Relaxed crystal structures

AuI (P42/ncm), relaxed in r2SCAN:
{"group": "P4_2/ncm", "origin": 2, "cell": {"a": 4.382, "c": 14.411}, "sites": [["Au", "4d", 0, 0, 0], ["I", "4e", 0.25, 0.25, 0.1468]]}

AuI2 (C2/c), relaxed in r2SCAN:
{"group": "C2/c", "cell": {"a": 12.65, "b": 7.293, "c": 11.401, "beta": 104.93}, "sites": [["Au", "8f", 0.0341, 0.1358, 0.1514], ["I", "8f", 0.9001, 0.8628, 0.0592], ["I", "8f", 0.1708, 0.3912, 0.2566]]}

AuICl (C2/c), relaxed in r2SCAN:
{"group": "C2/c", "cell": {"a": 12.865, "b": 6.312, "c": 10.774, "beta": 101.94}, "sites": [["Au", "8f", 0.0301, 0.1474, 0.1438], ["Cl", "8f", 0.9055, 0.88, 0.0559], ["I", "8f", 0.1642, 0.4381, 0.2362]]}

Au2ICl3 (P3112), relaxed in r2SCAN:
{"group": "P3_112", "cell": {"a": 7.187, "c": 13.753}, "sites": [["Au", "6c", 0.2905, 1.0095, 0.4406], ["I", "3a", 0.989, 0.011, "1/3"], ["Cl", "3a", 0.2704, 0.7296, "1/3"], ["Cl", "6c", 0.5647, 1.0294, 0.533]]}

Au2ICl3 (Cc), relaxed in r2SCAN:
{"group": "Cc", "cell": {"a": 11.524, "b": 6.499, "c": 10.988, "beta": 106.88}, "sites": [["Au", "4a", 0.034, 0.1413, 0.148], ["Au", "4a", 0.9605, 0.85, 0.8488], ["I", "4a", 0.8828, 0.8455, 0.0556], ["Cl", "4a", 0.0889, 0.1205, 0.9386], ["Cl", "4a", 0.1671, 0.4006, 0.2376], ["Cl", "4a", 0.8338, 0.588, 0.7589]]}

Au4ICl7 (P1), relaxed in r2SCAN:
{"group": "P1", "cell": {"a": 6.474, "b": 6.664, "c": 10.78, "alpha": 105.83, "beta": 104.44, "gamma": 56.9}, "sites": [["Au", "1a", 0.893, 0.175, 0.151], ["Au", "1a", 0.1162, 0.801, 0.8428], ["Au", "1a", 0.1867, 0.8839, 0.6417], ["Au", "1a", 0.8251, 0.1129, 0.3572], ["I", "1a", 0.042, 0.7214, 0.0546], ["Cl", "1a", 0.9602, 0.2071, 0.9416], ["Cl", "1a", 0.7608, 0.5738, 0.2425], ["Cl", "1a", 0.2623, 0.4081, 0.7459], ["Cl", "1a", 0.7706, 0.0403, 0.5535], ["Cl", "1a", 0.2399, 0.9676, 0.4405], ["Cl", "1a", 0.5886, 0.7347, 0.7311], ["Cl", "1a", 0.4203, 0.2564, 0.2731]]}
